Relaxed structures from a DFT study of Zn on Co's site in Co (P63/mmc)

They can include metastable forms and reference structures, such as a clean host or a free molecule. Learned potentials proposed many of the starting structures, and made any amorphous part.

A periodic cell (Co95Zn, net moment 160.4 μB), relaxed in RPBE:
96
Lattice="10.0649 0 0 -5.0325 8.7165 0 0 0 12.2159" pbc="T T T"
Co 2.547 1.446 1.013
Co 7.526 1.446 1.013
Zn 0.004 1.454 1.013
Co 5.036 1.456 1.013
Co 3.784 3.637 1.013
Co 6.288 3.637 1.013
Co -1.261 3.66 1.013
Co 1.268 3.66 1.013
Co -2.514 5.811 1.013
Co 0.004 5.823 1.013
Co 2.522 5.811 1.013
Co 5.036 5.806 1.013
Co -3.751 7.972 1.013
Co -1.245 7.986 1.013
Co 1.253 7.986 1.013
Co 3.758 7.973 1.013
Co 2.522 2.908 3.047
Co 5.036 2.907 3.05
Co 7.55 2.908 3.048
Co 3.778 5.086 3.05
Co 2.515 7.262 3.05
Co 5.036 7.263 3.047
Co 1.272 0.722 3.085
Co 3.783 0.726 3.05
Co 6.289 0.726 3.05
Co 8.801 0.722 3.085
Co 0.004 2.918 3.086
Co -1.255 5.092 3.05
Co 1.262 5.092 3.05
Co 6.294 5.086 3.05
Co -2.508 7.262 3.05
Co 0.004 7.265 3.055
Co 0.004 1.454 5.112
Co 2.522 1.454 5.081
Co 5.036 1.454 5.086
Co 7.55 1.454 5.081
Co -1.256 3.635 5.08
Co 1.263 3.635 5.081
Co 3.778 3.633 5.087
Co 6.294 3.633 5.087
Co -2.512 5.812 5.086
Co 0.004 5.813 5.089
Co 2.52 5.813 5.086
Co 5.036 5.812 5.087
Co -3.77 7.99 5.08
Co -1.254 7.991 5.089
Co 1.261 7.991 5.089
Co 3.777 7.99 5.08
Co 1.266 0.725 7.121
Co 3.779 0.727 7.12
Co 6.293 0.727 7.12
Co 8.806 0.725 7.121
Co 0.004 2.912 7.121
Co 2.519 2.906 7.12
Co 5.036 2.906 7.12
Co 7.553 2.906 7.121
Co -1.255 5.087 7.121
Co 1.262 5.087 7.12
Co 3.778 5.086 7.12
Co 6.295 5.086 7.121
Co -2.512 7.264 7.121
Co 0.004 7.265 7.12
Co 2.519 7.264 7.12
Co 5.036 7.266 7.121
Co 0.004 1.454 9.13
Co 2.522 1.454 9.161
Co 5.036 1.454 9.156
Co 7.55 1.454 9.161
Co -1.256 3.635 9.161
Co 1.263 3.635 9.161
Co 3.778 3.633 9.155
Co 6.294 3.633 9.155
Co -2.512 5.812 9.156
Co 0.004 5.813 9.153
Co 2.52 5.812 9.156
Co 5.036 5.812 9.155
Co -3.77 7.989 9.161
Co -1.254 7.991 9.153
Co 1.261 7.991 9.153
Co 3.777 7.99 9.161
Co 1.271 0.722 11.156
Co 3.783 0.725 11.191
Co 6.289 0.725 11.191
Co 8.801 0.722 11.157
Co 0.004 2.918 11.156
Co 2.522 2.908 11.194
Co 5.036 2.907 11.191
Co 7.55 2.908 11.194
Co -1.255 5.091 11.191
Co 1.262 5.091 11.191
Co 3.778 5.086 11.191
Co 6.294 5.086 11.191
Co -2.508 7.261 11.191
Co 0.004 7.265 11.186
Co 2.515 7.262 11.191
Co 5.036 7.263 11.194

A periodic cell (Co95Zn, net moment 155.3 μB), relaxed in RPBE:
96
Lattice="10.0649 0 0 -5.0325 8.7165 0 0 0 12.2159" pbc="T T T"
Co 2.542 1.445 1.018
Co 7.523 1.445 1.018
Zn 0 1.453 1.018
Co 5.032 1.454 1.018
Co 3.779 3.635 1.018
Co 6.285 3.635 1.018
Co -1.265 3.658 1.018
Co 1.265 3.658 1.018
Co -2.517 5.81 1.018
Co 0 5.821 1.018
Co 2.517 5.81 1.018
Co 5.032 5.805 1.018
Co -3.755 7.971 1.018
Co -1.249 7.985 1.018
Co 1.249 7.985 1.018
Co 3.755 7.971 1.018
Co 1.269 0.72 3.092
Co 3.78 0.725 3.055
Co 6.285 0.725 3.055
Co 8.796 0.72 3.092
Co 0 2.918 3.092
Co 2.518 2.906 3.053
Co 5.032 2.906 3.056
Co 7.547 2.906 3.053
Co -1.26 5.09 3.055
Co 1.26 5.09 3.055
Co 3.775 5.084 3.056
Co 6.29 5.084 3.056
Co -2.512 7.26 3.055
Co 0 7.264 3.059
Co 2.512 7.26 3.055
Co 5.032 7.262 3.053
Co 0 1.453 5.112
Co 2.518 1.452 5.088
Co 5.032 1.453 5.091
Co 7.547 1.452 5.088
Co -1.259 3.634 5.088
Co 1.259 3.634 5.088
Co 3.774 3.632 5.092
Co 6.291 3.632 5.092
Co -2.516 5.811 5.091
Co 0 5.812 5.094
Co 2.516 5.811 5.091
Co 5.032 5.812 5.092
Co -3.773 7.988 5.088
Co -1.257 7.99 5.094
Co 1.257 7.99 5.094
Co 3.773 7.988 5.088
Co 1.262 0.724 7.126
Co 3.775 0.725 7.126
Co 6.29 0.725 7.126
Co 8.803 0.724 7.126
Co 0 2.91 7.126
Co 2.516 2.905 7.126
Co 5.032 2.905 7.126
Co 7.549 2.905 7.126
Co -1.258 5.086 7.126
Co 1.258 5.086 7.126
Co 3.774 5.085 7.126
Co 6.291 5.085 7.126
Co -2.515 7.263 7.126
Co 0 7.264 7.126
Co 2.515 7.263 7.126
Co 5.032 7.264 7.126
Co 0 1.453 9.14
Co 2.518 1.452 9.164
Co 5.032 1.453 9.161
Co 7.547 1.452 9.164
Co -1.259 3.634 9.164
Co 1.259 3.634 9.164
Co 3.774 3.632 9.16
Co 6.291 3.632 9.16
Co -2.516 5.811 9.161
Co 0 5.812 9.158
Co 2.516 5.811 9.161
Co 5.032 5.812 9.16
Co -3.773 7.988 9.164
Co -1.257 7.99 9.158
Co 1.257 7.99 9.158
Co 3.773 7.988 9.164
Co 1.269 0.72 11.16
Co 3.78 0.725 11.197
Co 6.285 0.725 11.197
Co 8.796 0.72 11.16
Co 0 2.918 11.16
Co 2.518 2.906 11.199
Co 5.032 2.906 11.196
Co 7.547 2.906 11.199
Co -1.26 5.09 11.197
Co 1.26 5.09 11.197
Co 3.775 5.084 11.196
Co 6.29 5.084 11.196
Co -2.512 7.26 11.197
Co 0 7.264 11.193
Co 2.512 7.26 11.197
Co 5.032 7.262 11.199

A periodic cell (Co95Zn, net moment 148.8 μB), relaxed in PBEsol:
96
Lattice="9.825 0 0 -4.9125 8.5087 0 0 0 11.9028" pbc="T T T"
Zn 0 1.418 0.992
Co 2.479 1.412 0.992
Co 4.912 1.419 0.992
Co 7.346 1.412 0.992
Co 3.689 3.548 0.992
Co 6.136 3.548 0.992
Co -1.235 3.568 0.992
Co 1.235 3.568 0.992
Co -2.457 5.672 0.992
Co 0 5.681 0.992
Co 2.457 5.672 0.992
Co 4.912 5.668 0.992
Co -3.668 7.783 0.992
Co -1.221 7.796 0.992
Co 1.221 7.796 0.992
Co 3.668 7.783 0.992
Co 1.239 0.703 3.012
Co 3.689 0.708 2.977
Co 6.136 0.708 2.977
Co 8.586 0.703 3.012
Co 0 2.848 3.012
Co 2.457 2.837 2.974
Co 4.912 2.837 2.978
Co 7.368 2.837 2.974
Co -1.23 4.968 2.977
Co 1.23 4.968 2.977
Co 3.685 4.963 2.978
Co 6.14 4.963 2.978
Co -2.453 7.087 2.977
Co 0 7.091 2.979
Co 2.453 7.087 2.977
Co 4.912 7.09 2.974
Co 0 1.418 4.972
Co 2.459 1.417 4.96
Co 4.912 1.418 4.961
Co 7.366 1.417 4.96
Co -1.228 3.548 4.96
Co 1.228 3.548 4.96
Co 3.684 3.545 4.96
Co 6.141 3.545 4.96
Co -2.457 5.672 4.961
Co 0 5.674 4.962
Co 2.457 5.672 4.961
Co 4.912 5.673 4.96
Co -3.682 7.798 4.96
Co -1.227 7.799 4.962
Co 1.227 7.799 4.962
Co 3.682 7.798 4.96
Co 1.23 0.708 6.943
Co 3.685 0.708 6.943
Co 6.14 0.708 6.943
Co 8.595 0.708 6.943
Co 0 2.839 6.943
Co 2.456 2.836 6.943
Co 4.912 2.836 6.943
Co 7.369 2.836 6.943
Co -1.227 4.965 6.943
Co 1.227 4.965 6.943
Co 3.684 4.963 6.943
Co 6.141 4.963 6.943
Co -2.455 7.091 6.943
Co 0 7.091 6.943
Co 2.455 7.091 6.943
Co 4.912 7.091 6.943
Co 0 1.418 8.915
Co 2.459 1.417 8.927
Co 4.912 1.418 8.926
Co 7.366 1.417 8.927
Co -1.228 3.548 8.927
Co 1.228 3.548 8.927
Co 3.684 3.545 8.926
Co 6.141 3.545 8.926
Co -2.457 5.672 8.926
Co 0 5.674 8.925
Co 2.457 5.672 8.926
Co 4.912 5.673 8.926
Co -3.682 7.798 8.927
Co -1.227 7.799 8.925
Co 1.227 7.799 8.925
Co 3.682 7.798 8.927
Co 1.239 0.703 10.875
Co 3.689 0.708 10.91
Co 6.136 0.708 10.91
Co 8.586 0.703 10.875
Co 0 2.848 10.875
Co 2.457 2.837 10.913
Co 4.912 2.837 10.909
Co 7.368 2.837 10.913
Co -1.23 4.968 10.91
Co 1.23 4.968 10.91
Co 3.685 4.963 10.909
Co 6.14 4.963 10.909
Co -2.453 7.087 10.91
Co 0 7.091 10.908
Co 2.453 7.087 10.91
Co 4.912 7.09 10.913
